Relaxed surfaces of SO3 (Pna21)

Miller indices refer to the conventional cell with roughly a = 10.8 Å, b = 12.4 Å, c = 5.2 Å. A slab's termination, or an adsorbate's site, needn't be the most stable one. Unless it was free, the lattice is the bulk crystal's, which may come from another functional.

A (010) slab (36 O and 12 S atoms), relaxed in r2SCAN+rVV10:
48
Lattice="5.1006 0 0 0 10.3179 0 0 0 25.0062" pbc="T T F"
O 3.057 9.395 6.753
O 4.2 7.356 7.318
O 0.825 2.19 7.409
S 4.098 8.971 7.593
O 0.292 9.525 7.645
O 4.626 5.07 7.927
S 5.074 6.364 8.254
O 1.326 6.77 8.262
O 2.97 1.496 8.496
S 1.688 2.085 8.51
O 1.803 3.607 9.097
O 3.468 8.899 9.097
O 0.789 1.446 9.714
O 4.378 6.685 9.689
S 4.283 8.187 10.32
O 0.478 8.737 10.431
S 2.466 3.943 10.545
O 3.801 3.489 10.589
O 2.06 5.264 10.812
S 1.352 1.404 11.249
O 2.613 0.777 11.272
O 3.355 8.084 11.368
O 1.512 3.017 11.471
O 0.249 1.054 12.046
O 0.249 6.213 12.96
O 1.512 8.176 13.536
O 3.355 2.925 13.639
O 2.613 5.936 13.734
S 1.352 6.563 13.758
O 2.06 0.105 14.194
O 3.801 8.648 14.417
S 2.466 9.102 14.461
O 0.478 3.578 14.575
S 4.283 3.029 14.687
O 4.378 1.526 15.317
O 0.789 6.605 15.292
O 3.468 3.74 15.909
O 1.803 8.766 15.909
O 2.97 6.655 16.51
S 1.688 7.244 16.496
O 1.326 1.611 16.745
S 5.074 1.205 16.752
O 4.626 10.229 17.079
S 4.098 3.812 17.413
O 0.292 4.366 17.361
O 0.825 7.349 17.598
O 4.2 2.197 17.688
O 3.057 4.236 18.253

A (110) slab (72 O and 24 S atoms), relaxed in r2SCAN+rVV10:
96
Lattice="5.1006 0 0 0 16.0638 0 0 0 31.3185" pbc="T T F"
O 4.808 15.764 6.73
S 0.046 0.271 7.968
O 4.242 1.616 8.08
O 4.764 5.582 8.35
O 1.364 0.532 8.401
O 4.313 7.938 8.596
O 3.19 10.067 8.692
O 4.371 15.427 9.08
O 2.963 3.306 9.225
S 5.079 6.64 9.221
S 4.127 9.333 9.436
S 4.038 2.441 9.482
O 1.288 6.994 9.608
O 0.29 9.806 9.85
O 0.193 2.816 10
O 3.414 1.226 10.381
O 4.138 6.422 10.524
S 4.226 15.904 10.634
O 3.307 8.738 10.71
O 0.415 12.731 10.777
O 2.757 11.926 11.125
O 0.401 0.11 11.174
O 3.284 15.022 11.189
S 1.479 12.301 11.586
S 3.95 7.577 11.668
O 0.793 4.844 12.118
O 0.103 8.002 12.15
O 2.968 3.616 12.229
O 2.885 7.113 12.459
O 0.879 11.119 12.544
S 1.69 3.951 12.726
O 1.598 13.459 12.735
O 0.821 2.596 13.004
O 3.007 10.109 13.389
O 2.66 0.987 13.482
O 3.887 13.052 13.632
S 1.736 10.552 13.813
S 1.396 1.398 13.954
S 2.556 13.295 14.027
O 0.305 0.549 14.206
O 1.823 4.468 14.263
O 0.823 9.786 14.557
O 1.892 11.94 14.648
O 4.656 6.238 14.685
O 2.151 14.314 14.91
O 3.836 3.253 15.102
O 1.553 2.264 15.33
S 2.505 3.571 15.443
S 5.055 6.875 15.875
O 4.104 8.181 15.988
O 1.285 7.193 16.216
O 4.702 12.195 16.409
O 2.106 4.207 16.633
O 4.443 14.569 16.671
O 3.373 0.659 16.761
O 4.374 5.977 17.055
O 2.856 9.897 17.112
S 0.005 13.214 17.292
S 3.947 9.048 17.364
S 4.286 15.957 17.505
O 1.337 13.458 17.687
O 0.109 9.458 17.837
O 0.457 0.336 17.929
O 3.371 7.849 18.314
S 4.24 6.495 18.593
O 4.148 13.05 18.584
O 3.43 15.39 18.774
O 0.334 3.332 18.859
O 0.418 6.829 19.09
O 2.653 2.443 19.169
O 3.343 5.601 19.2
S 1.399 2.869 19.65
S 4.03 14.209 19.732
O 2.951 10.335 20.144
O 0.734 11.487 20.13
O 0.206 14.583 20.194
O 2.965 13.778 20.541
O 0.757 1.708 20.609
S 1.676 10.605 20.685
O 1.588 4.023 20.794
O 0.863 9.22 20.938
O 2.744 7.63 21.319
O 2.84 0.64 21.468
O 3.838 3.451 21.71
S 1.487 8.004 21.837
S 1.577 1.112 21.883
S 2.529 3.805 22.098
O 0.413 7.139 22.094
O 1.821 11.082 22.239
O 0.639 0.378 22.627
O 1.763 2.507 22.722
O 3.915 9.913 22.918
O 2.213 4.863 22.969
O 1.691 8.83 23.239
S 2.596 10.175 23.35
O 2.258 10.745 24.588

A (120) slab (108 O and 36 S atoms), relaxed in r2SCAN+rVV10:
144
Lattice="5.1006 0 0 0 24.0297 0 0 0 30.6873" pbc="T T F"
O 0.568 23.317 6.811
O 3.201 12.186 7.033
O 2.805 22.342 7.356
O 4.331 10.141 7.616
S 1.525 22.816 7.707
S 4.147 11.732 7.966
O 4.776 7.831 8.134
O 0.312 12.312 8.198
O 0.634 15.335 8.186
O 4.65 2.107 8.607
S 0.003 9.112 8.616
O 0.736 21.692 8.596
O 2.956 14.663 8.838
O 1.318 9.563 8.856
O 1.659 23.97 8.861
S 1.675 15.183 9.114
O 4.103 4.345 9.308
O 3.338 11.575 9.37
S 5.045 3.05 9.574
O 2.695 20.564 9.642
O 1.276 3.458 9.802
O 1.815 16.665 9.807
O 2.823 6.289 9.924
O 4.18 9.327 9.932
S 1.414 21.067 9.943
O 3.745 23.337 10.081
S 2.402 23.718 10.285
S 3.926 5.56 10.394
O 1.03 14.399 10.394
S 4 10.79 10.645
O 0.387 20.342 10.574
O 0.087 6.096 10.723
O 1.522 22.455 10.798
O 0.155 11.354 10.944
O 4.049 16.543 10.896
O 4.369 2.525 10.959
O 1.99 0.768 11.09
S 2.711 16.922 11.136
O 3.369 4.668 11.646
O 2.946 10.606 11.555
O 3.119 13.714 11.585
O 2.303 18.182 11.613
S 1.842 14.274 11.802
O 1.988 15.861 12.136
O 0.679 8.631 12.163
S 4.25 3.459 12.29
O 2.879 7.537 12.633
O 3.371 21.277 12.577
O 0.431 3.922 12.659
O 0.9 13.8 12.73
S 1.596 7.987 13.009
O 3.366 2.773 13.138
O 4.467 19.232 13.23
S 4.289 20.821 13.537
O 0.372 0.49 13.586
O 0.752 6.767 13.695
O 4.804 16.922 13.793
O 0.452 21.399 13.788
O 4.593 10.854 14.036
O 2.72 23.836 14.112
O 1.716 8.952 14.315
S 0.06 18.195 14.277
S 1.464 0.343 14.457
O 2.624 5.403 14.61
O 1.378 18.603 14.568
O 4.07 13.109 14.687
O 3.431 20.709 14.916
S 1.359 5.922 14.952
S 4.989 11.806 14.991
O 1.638 1.82 15.14
O 2.835 15.097 15.22
O 1.223 12.182 15.256
O 3.773 8.092 15.432
O 0.285 5.177 15.467
O 4.189 18.453 15.547
S 2.439 8.467 15.696
S 3.909 14.352 15.736
O 0.88 23.594 15.771
O 1.52 7.165 16
O 3.929 1.671 16.119
O 0.074 14.871 16.077
S 4.014 19.93 16.23
S 2.61 2.078 16.41
O 4.266 11.322 16.372
O 0.17 20.468 16.575
O 2.042 9.42 16.652
O 2.253 3.351 16.894
O 3.002 22.905 16.899
O 3.303 13.507 16.993
O 2.922 19.784 17.101
S 1.739 23.482 17.15
O 1.917 1.041 17.457
O 0.815 17.501 17.55
S 4.146 12.287 17.678
O 3.45 6.473 17.958
O 2.981 16.352 18.029
O 0.329 12.737 18.054
O 0.82 23.026 18.11
S 1.7 16.815 18.397
O 3.23 11.643 18.524
O 4.539 4.413 18.551
S 4.392 6 18.886
O 0.819 15.606 19.042
O 4.853 2.092 19.074
O 0.569 6.56 19.103
O 0.396 9.668 19.132
S 0.161 3.351 19.551
O 4.541 19.506 19.597
O 2.706 8.92 19.743
O 1.819 17.749 19.729
O 1.499 3.73 19.791
O 4.072 21.849 19.89
S 1.45 9.484 20.042
O 2.637 14.178 19.964
O 2.937 23.961 20.113
O 3.58 5.875 20.293
S 1.376 14.714 20.294
S 4.953 20.585 20.402
O 1.195 20.966 20.606
S 3.964 23.237 20.744
O 1.63 10.947 20.755
O 0.273 13.985 20.764
O 4.366 3.609 20.88
O 3.826 16.815 20.885
O 0.144 23.739 21.046
S 2.495 17.224 21.113
O 0.788 8.698 21.317
O 1.552 15.929 21.379
S 4.225 5.09 21.573
O 0.406 5.611 21.849
O 3.868 10.71 21.831
O 4.21 20.333 21.826
S 2.553 11.162 22.071
O 2.099 18.167 22.08
O 3.286 22.611 22.092
O 3.184 4.939 22.501
O 2.862 7.962 22.49
O 2.226 12.442 22.554
S 1.597 8.542 22.722
S 4.075 21.488 22.98
O 1.781 10.132 23.071
O 0.254 21.962 23.331
O 0.651 8.087 23.655
O 3.118 20.986 23.877

A (130) slab (108 O and 36 S atoms), relaxed in r2SCAN+rVV10:
144
Lattice="5.1006 0 0 0 33.3125 0 0 0 27.6289" pbc="T T F"
O 3.303 22.071 7.037
O 3.455 7.14 7.338
O 4.949 2.605 7.353
O 4.532 4.982 7.39
O 0.507 25.361 7.584
O 4.417 20.183 8.033
S 0.216 3.74 8.094
S 4.409 6.452 8.104
S 4.233 21.811 8.056
O 0.397 22.423 8.186
O 2.827 24.796 8.338
O 1.546 4.112 8.391
O 0.597 6.924 8.429
S 1.561 25.391 8.51
O 1.738 26.984 8.862
O 4.861 18.027 9.004
O 0.439 9.818 9.215
S 0.084 19.379 9.224
O 1.397 19.871 9.374
O 4.443 3.655 9.465
O 3.632 5.986 9.461
O 3.406 21.936 9.451
O 2.675 8.909 9.885
O 0.921 24.915 9.936
O 3.978 27.03 9.937
S 2.658 27.501 10.096
S 1.39 9.417 10.166
O 2.303 28.852 10.275
O 4.486 12.704 10.358
S 4.305 4.915 10.491
O 4.257 19.852 10.466
O 3.997 15.035 10.71
O 0.482 5.365 10.884
S 4.048 21.427 10.868
O 2.74 17.066 11.018
O 3.294 32.52 11
O 0.191 22.056 11.072
O 0.597 8.4 11.174
O 1.516 10.695 11.183
S 4.905 13.771 11.174
O 3.004 24.475 11.244
O 1.146 14.173 11.348
S 1.738 25.092 11.334
O 1.913 26.715 11.307
O 3.272 4.551 11.369
S 3.83 16.4 11.601
O 2.978 21.413 11.778
O 4.364 30.51 11.791
O 5.095 16.965 11.858
O 0.414 2.408 11.964
S 4.215 32.129 11.985
O 0.391 32.696 12.184
O 0.793 24.854 12.347
O 2.54 7.382 12.365
O 3.608 10.197 12.446
O 4.695 28.244 12.543
O 2.739 1.8 12.643
S 1.26 7.929 12.59
S 2.268 10.602 12.623
O 4.214 13.477 12.62
S 1.465 2.346 12.895
O 0.683 19.716 12.888
S 5.076 29.552 12.898
O 3.251 15.714 12.964
O 1.306 29.965 13.12
O 0.224 7.304 13.306
O 1.386 9.407 13.275
O 1.865 11.764 13.308
O 3.381 32.128 13.389
O 1.592 3.872 13.461
O 2.862 18.689 13.562
S 4.121 14.61 13.791
S 1.571 19.189 13.838
O 0.311 15.11 14.067
O 0.831 1.671 14.24
O 4.142 29.927 14.168
O 4.416 22.035 14.321
O 2.774 26.495 14.323
O 3.936 24.392 14.354
O 3.857 3.834 14.509
S 2.526 4.247 14.73
O 3.233 14.083 14.741
O 0.701 18.085 14.665
S 4.015 31.453 14.734
O 1.663 20.322 15.009
S 4.819 23.197 15.006
S 3.811 25.87 15.039
O 0.189 31.999 14.986
O 2.144 5.555 15.086
O 1.058 23.602 15.183
O 3.344 8.945 15.282
O 5.09 26.417 15.264
O 2.941 1.103 15.445
S 1.665 1.67 15.644
O 2.964 31.391 15.665
O 1.814 3.289 15.838
O 2.545 16.834 15.771
O 0.428 12.386 15.851
S 1.279 17.399 16.028
O 4.463 7.084 16.322
S 4.288 8.707 16.295
O 3.696 19.626 16.281
O 0.722 29.248 16.259
O 0.454 9.324 16.385
O 4.066 23.104 16.446
S 2.354 20.028 16.455
O 3.147 25.399 16.455
O 0.744 1.279 16.629
O 2.741 11.743 16.557
O 0.19 16.733 16.611
O 3.033 28.434 16.745
S 1.497 12.372 16.761
O 1.447 18.764 16.919
S 1.755 28.884 17.138
O 1.706 13.947 17.163
O 1.936 21.095 17.271
O 4.853 4.947 17.354
S 0.108 6.298 17.533
S 3.941 24.382 17.463
O 1.428 6.769 17.692
O 3.471 8.884 17.693
O 0.125 24.89 17.744
O 0.855 11.863 18.178
O 1.082 27.813 18.168
O 1.893 30.144 18.164
O 3.948 13.928 18.254
S 2.634 14.42 18.405
O 2.99 23.981 18.414
O 2.311 15.772 18.624
O 4.288 6.815 18.767
S 4.111 8.408 19.119
O 3.148 26.875 19.2
O 4.096 29.687 19.238
O 0.276 9.003 19.291
O 2.947 11.376 19.443
S 1.858 27.347 19.524
S 2.767 30.059 19.534
S 1.683 11.988 19.573
O 1.867 13.616 19.596
O 3.058 8.438 20.045
O 1.982 28.817 20.239
O 0.905 26.659 20.291
O 2.398 31.194 20.276
O 0.752 11.728 20.592

A (210) slab (108 O and 36 S atoms), relaxed in r2SCAN+rVV10:
144
Lattice="5.1006 0 0 0 26.6984 0 0 0 31.7936" pbc="T T F"
O 4.465 25.529 6.772
O 4.03 1.038 7.647
O 4.775 9.564 7.693
S 4.819 26.328 7.873
O 2.895 3.044 8.343
O 1.043 26.58 8.29
S 3.868 2.157 8.833
S 0.012 9.61 9.056
O 3.933 25.761 9.11
O 0.04 2.526 9.317
O 1.329 9.68 9.558
O 4.331 8.345 9.728
O 4.211 10.811 9.677
O 3.099 1.228 9.931
O 2.919 22.766 9.999
O 0.649 23.794 10.174
O 0.879 21.414 10.513
S 3.8 26.57 10.523
O 2.872 19.926 10.636
S 1.632 22.867 10.563
O 5.076 0.178 11.033
O 0.618 5.068 11.031
O 2.938 4.142 11.2
O 0.577 19.097 11.167
S 1.576 20.086 11.162
O 2.777 25.896 11.214
S 4.177 8.185 11.346
S 4.005 11.029 11.289
O 4.904 14.315 11.338
O 2.939 11.937 11.386
O 3.232 7.158 11.511
O 3.368 9.566 11.642
S 1.653 4.41 11.713
O 0.16 11.166 11.915
O 0.348 8.226 11.954
O 1.741 23.02 12.183
O 1.002 3.021 12.288
O 4.456 16.444 12.381
S 0.123 15.007 12.519
O 1.637 20.613 12.708
O 3.84 21.784 12.745
O 3.099 1.786 12.869
O 1.432 15.209 13.004
O 1.765 5.203 13.143
S 2.49 21.926 13.13
O 3.342 18.408 13.216
O 4.737 24.826 13.266
S 1.814 2.101 13.36
S 4.289 17.462 13.643
O 4.283 14.355 13.669
O 0.879 1.163 13.829
O 4.005 4.494 13.971
O 0.454 17.773 14.185
O 2.609 8.141 14.326
O 3.031 11.037 14.26
S 2.662 4.649 14.371
O 2.053 22.238 14.431
O 1.951 3.194 14.562
O 0.841 9.869 14.574
O 0.901 12.284 14.644
O 3.475 16.473 14.647
S 0.01 24.939 14.617
O 0.244 7.534 14.871
S 1.758 11.19 14.851
S 1.368 8.373 14.955
S 4.094 15.043 15.143
O 1.328 25.115 15.084
O 4.13 26.076 15.234
O 4.437 23.629 15.329
O 2.239 5.38 15.498
O 3.018 14.347 15.718
O 0.247 15.257 15.751
O 2.798 19.416 16.043
O 0.468 20.327 16.075
O 4.79 2.595 16.296
O 1.887 11.044 16.465
O 1.58 8.597 16.56
O 3.878 9.559 16.71
S 1.544 19.63 16.651
S 3.918 26.301 16.838
O 2.794 0.441 16.923
S 4.309 23.483 16.942
O 0.925 18.2 17.147
O 3.451 22.39 17.149
O 4.501 4.781 17.232
S 2.56 9.735 17.177
O 3.391 24.805 17.22
S 0.111 3.326 17.422
O 4.603 12.436 17.363
O 0.481 23.637 17.533
O 0.058 26.533 17.468
O 3.004 16.9 17.609
O 1.455 3.481 17.823
O 3.43 6.812 17.965
O 1.733 20.318 18.124
S 1.739 17.211 18.151
S 4.364 5.874 18.434
O 2.186 9.847 18.528
O 0.792 16.265 18.577
O 4.316 2.772 18.65
S 5.04 12.748 18.664
O 3.982 19.464 18.789
O 0.549 6.189 18.925
O 1.289 12.89 19.049
O 4.187 14.06 19.085
S 2.673 19.667 19.274
O 1.906 18.23 19.412
O 3.552 4.954 19.505
O 4.291 11.654 19.611
O 2.899 26.447 19.839
O 2.711 23.508 19.879
S 4.203 3.565 20.08
O 0.817 25.108 20.152
O 0.682 0.817 20.283
O 0.389 22.736 20.408
S 1.626 26.489 20.447
O 2.354 20.358 20.455
S 1.455 23.644 20.504
O 0.388 3.833 20.593
O 0.227 8.777 20.579
S 4.126 14.587 20.631
O 3.127 15.576 20.627
O 3.168 2.907 20.763
O 2.525 7.797 20.76
S 4.182 11.807 21.231
O 0.322 14.747 21.157
S 1.249 8.104 21.271
O 3.429 13.26 21.28
O 3.2 10.88 21.619
O 0.369 11.908 21.795
O 0.549 6.747 21.863
O 1.66 23.862 22.117
O 1.781 26.328 22.065
O 3.879 24.993 22.235
O 2.59 5.449 22.477
O 1.383 8.913 22.683
S 2.562 25.063 22.737
S 1.318 5.818 22.96
O 0.345 4.931 23.451
O 3.593 8.093 23.504
S 2.268 8.346 23.92
O 1.48 6.937 24.147
O 2.225 25.11 24.1
O 1.915 9.144 25.021

A (111) slab (108 O and 36 S atoms), relaxed in r2SCAN+rVV10 with the first 51 atoms held:
144
Lattice="11.5098 0 0 2.2603 13.1337 0 0 0 27.4619" pbc="T T F"
O 5.452 3.587 11.404
O 1.528 3.972 11.441
O 13.099 10.97 11.713
O 10.667 3.518 12.089
O 8.564 0.102 12.207
O 7.026 12.531 12.345
S 3.008 6.788 12.434
O 10.421 6.544 12.543
O 3.277 8.4 12.507
O 0.199 0.681 12.554
O 7.901 2.367 12.705
O 4.713 13.012 12.779
O 7.805 4.786 12.914
O 4.394 6.305 13.155
O 1.896 6.462 13.235
S 8.087 0.857 13.291
O 8.695 8 13.381
S 6.225 12.995 13.401
S 1.207 0.586 13.532
O 4.193 1.481 13.456
O 7.084 9.777 13.493
O 1.81 2.099 13.629
O 3.94 10.441 13.608
S 7.633 3.636 13.702
S 10.112 7.27 13.705
O 11.078 8.581 13.654
O 3.535 3.75 13.944
S 3.462 9.162 13.936
O 6.988 0.504 14.103
O 9.391 1.119 14.227
O 9.338 10.237 14.187
O 11.651 10.885 14.173
S 8.092 9.21 14.296
S 3.227 2.441 14.351
O 6.52 3.36 14.522
O 4.766 8.352 14.474
O 9.019 3.531 14.563
S 4.786 6.731 14.667
S 10.85 9.844 14.669
O 6.214 12.48 14.713
O 1.031 0.051 14.824
O 6.152 6.417 14.788
O 2.363 8.899 14.782
O 10.077 6.733 15.011
S 9.411 2.221 15.431
O 0.92 4.839 15.373
O 3.782 6.339 15.576
O 7.916 8.772 15.624
O 3.192 1.995 15.69
O 10.777 2.38 15.728
O 10.838 9.378 15.999
O 5.353 8.229 6.83
O 7.103 1.146 7.999
O 10.771 1.523 8.021
S 5.239 8.493 8.205
O 2.498 2.311 8.252
O 12.697 8.036 8.299
O 4.773 1.557 8.449
O 10.126 3.811 8.438
O 5.46 10.105 8.35
O 10.046 6.227 8.506
O 6.667 8.02 8.84
O 4.174 8.083 9.031
O 10.988 9.569 9.043
S 6.285 1.541 9.072
S 10.336 2.324 9.09
O 9.397 11.372 9.141
S 3.514 2.241 9.222
O 6.49 3.163 9.175
O 4.105 3.765 9.314
S 9.89 5.131 9.374
S 12.367 8.793 9.435
O 1.864 10.083 9.393
O 6.133 12.113 9.482
O 5.816 5.409 9.723
S 5.711 10.812 9.805
O 11.665 11.8 9.832
O 2.489 12.374 9.842
O 9.259 2.02 9.95
O 11.664 2.643 9.972
S 10.391 10.795 9.951
S 5.503 4.088 10.087
O 8.786 4.918 10.223
O 11.283 5.064 10.213
O 7.055 10.011 10.235
O 6.278 0.973 10.36
O 8.465 8.069 10.434
S 7.094 8.379 10.371
S 13.152 11.381 10.368
O 3.367 1.705 10.517
O 4.66 10.489 10.688
O 12.274 8.292 10.751
S 11.676 3.784 11.146
O 3.178 6.431 11.085
O 6.113 7.943 11.282
O 10.213 10.372 11.283
O 8.402 1.928 16.37
O 8.678 11.767 16.462
O 4.904 10.86 16.625
S 12.23 5.184 16.722
O 8.164 5.062 16.833
O 12.495 6.795 16.794
O 11.866 12.199 16.802
O 5.656 0.842 17.057
O 2.595 11.358 17.051
O 5.459 3.243 17.306
O 2.076 4.706 17.48
O 11.092 4.853 17.485
S 8.215 12.464 17.592
O 6.386 6.429 17.694
O 4.715 8.136 17.749
S 4.1 11.329 17.68
O 4.348 12.944 17.726
S 12.857 12.088 17.799
O 11.222 0.453 17.896
O 1.655 8.831 17.898
S 7.833 5.75 18.015
O 8.74 7.106 17.98
S 5.38 2.079 18.092
O 1.437 2.089 18.201
S 12.641 7.568 18.224
O 7.172 12.029 18.436
O 6.935 8.707 18.483
O 9.235 9.421 18.501
O 9.546 12.782 18.465
S 1.134 0.783 18.629
S 5.728 7.625 18.585
O 2.393 6.739 18.828
O 6.797 2.034 18.895
O 4.319 1.742 18.957
S 2.375 5.115 19.033
O 11.497 7.344 19.017
S 8.455 8.357 18.992
O 4.082 10.807 18.988
O 12.658 11.552 19.084
O 3.724 4.779 19.239
O 7.829 5.188 19.306
S 7.304 0.713 19.709
O 8.67 0.944 19.947
O 1.3 4.744 19.862
O 5.548 7.211 19.918
O 1.11 0.346 19.965
O 8.429 7.91 20.325
O 6.352 0.341 20.676

A (230) slab (144 O and 48 S atoms), relaxed in r2SCAN+rVV10 with the first 111 atoms held:
192
Lattice="5.1006 0 0 0 39.5535 0 0 0 30.5686" pbc="T T F"
O 3.395 3.998 11.686
O 1.553 23.818 11.708
O 2.679 27.533 11.742
O 1.859 31.093 11.759
O 3.401 11.369 11.891
S 3.961 17.945 11.947
O 4.662 32.847 11.885
O 4.409 1.853 12.097
O 0.85 21.489 12.076
S 1.411 28.03 12.104
S 4.282 10.112 12.439
O 0.129 18.409 12.35
O 4.662 39.037 12.39
O 0.314 27.255 12.515
S 4.282 3.396 12.594
O 3.848 23.628 12.673
O 0.461 10.546 12.847
O 0.844 15.271 12.788
O 2.864 17.719 12.795
O 4.103 35.017 12.75
O 0.461 3.891 12.926
O 3.848 30.067 12.865
S 5.067 33.726 12.906
S 5.067 0.676 13.017
S 2.517 23.957 13.001
O 3.011 20.743 13.092
S 2.517 30.461 13.112
O 0.314 6.915 13.223
O 3.395 9.362 13.23
O 3.011 14.087 13.171
O 1.298 34.12 13.153
O 1.298 1.006 13.345
O 1.553 29.17 13.268
S 1.731 21.237 13.424
O 2.864 36.932 13.504
S 1.731 14.522 13.579
O 2.112 25.15 13.628
O 2.679 6.225 13.668
O 3.401 3.144 13.942
O 1.859 22.781 13.921
S 3.961 36.157 13.914
S 1.411 6.689 14.071
O 0.85 13.265 14.127
O 2.112 31.34 14.133
O 4.103 0.815 14.31
O 0.844 20.636 14.332
O 4.409 33.095 14.259
O 0.129 36.654 14.276
O 1.553 8.079 14.919
O 3.395 27.812 14.898
O 2.679 11.793 14.954
O 1.859 15.353 14.971
O 4.662 17.107 15.096
O 3.401 35.183 15.103
S 3.961 2.205 15.159
O 0.85 5.75 15.287
S 1.411 12.291 15.316
O 4.409 25.667 15.309
O 0.129 2.669 15.562
O 4.662 23.298 15.602
O 0.314 11.516 15.726
S 4.282 33.926 15.651
S 4.282 27.21 15.806
O 3.848 7.889 15.885
O 2.864 1.98 16.006
O 4.103 19.278 15.962
O 0.844 39.085 16
O 3.848 14.328 16.077
S 5.067 17.987 16.118
O 0.461 27.705 16.138
O 0.461 34.36 16.058
S 2.517 8.218 16.213
S 5.067 24.491 16.229
O 3.011 5.003 16.304
S 2.517 14.722 16.324
O 1.298 18.38 16.365
O 0.314 30.729 16.435
O 3.395 33.176 16.442
O 3.011 37.902 16.383
O 1.553 13.43 16.479
S 1.731 5.498 16.635
O 1.298 24.82 16.557
O 2.864 21.192 16.715
O 2.112 9.411 16.84
S 1.731 38.336 16.79
O 2.679 30.039 16.879
O 1.859 7.041 17.132
S 3.961 20.417 17.126
O 3.401 26.959 17.154
O 2.112 15.601 17.345
S 1.411 30.503 17.282
O 0.85 37.079 17.339
O 0.844 4.896 17.543
O 4.409 17.355 17.471
O 0.129 20.915 17.487
O 4.103 24.629 17.522
O 3.395 12.073 18.11
O 1.553 31.893 18.131
O 2.679 35.608 18.166
O 1.859 39.167 18.183
O 4.662 1.368 18.308
O 3.401 19.443 18.315
S 3.961 26.019 18.371
O 4.409 9.927 18.521
O 0.85 29.564 18.499
S 1.411 36.105 18.527
O 4.662 7.558 18.814
O 0.129 26.483 18.774
S 4.282 18.186 18.863
O 0.314 35.33 18.938
O 3.848 38.142 19.289
O 0.785 38.019 6.61
O 3.112 37.504 7.364
S 1.789 37.93 7.588
O 1.789 39.401 8.315
O 3.322 19.743 8.478
O 4.767 9.077 8.663
O 1.131 37.081 8.817
O 4.348 17.6 8.873
O 4.729 15.238 9.165
S 4.223 19.151 9.378
O 4.194 11.244 9.549
O 3.978 39.381 9.499
O 0.856 31.004 9.566
S 2.612 0.126 9.688
S 0.023 9.926 9.724
O 0.406 19.647 9.692
S 5.072 16.454 9.781
O 1.346 10.298 10.047
O 0.33 22.644 10
O 3.012 29.804 9.964
O 1.289 16.852 10.094
O 3.199 36.495 10.097
O 2.116 1.352 10.17
O 2.888 13.125 10.3
S 1.883 36.97 10.265
S 1.738 30.254 10.362
O 2.694 21.967 10.47
O 1.906 38.558 10.635
S 3.985 12.364 10.732
O 3.378 18.89 10.742
S 1.417 22.418 10.859
O 0.846 28.999 10.918
O 4.398 9.284 11.04
O 0.137 12.871 11.132
O 4.113 16.561 11.088
O 0.923 36.407 11.122
S 4.324 11.482 18.985
O 4.078 3.55 19.135
O 3.84 31.627 19.109
O 0.514 11.983 19.249
O 2.87 25.786 19.225
S 5.049 2.265 19.323
O 0.458 18.633 19.263
O 0.794 23.369 19.283
S 5.1 8.753 19.417
S 2.523 32.015 19.43
O 3.096 22.408 19.462
O 2.989 28.821 19.539
S 2.517 38.54 19.533
O 1.276 2.67 19.57
O 1.345 9.068 19.697
O 3.402 17.429 19.653
O 1.567 37.237 19.699
O 2.82 5.473 19.851
S 1.705 29.312 19.858
S 1.82 22.713 19.982
O 2.172 33.229 20.046
S 3.918 4.705 20.278
O 3.504 11.255 20.382
O 1.82 30.866 20.353
O 0.075 5.22 20.647
O 1.132 21.365 20.589
O 2.11 39.409 20.562
O 4.384 1.657 20.678
O 4.201 8.912 20.758
O 0.813 28.716 20.764
O 3.17 20.084 21.242
O 1.974 23.552 21.373
O 3.347 3.752 21.476
S 4.118 10.332 21.581
S 1.891 20.452 21.708
O 0.314 10.776 21.906
S 4.24 2.517 22.063
O 0.918 19.572 22.206
O 4.168 22.723 22.221
O 0.407 2.982 22.466
O 3.067 10.147 22.493
S 2.844 22.991 22.631
O 3.357 1.771 22.86
O 2.042 21.597 22.874
O 2.492 23.812 23.715
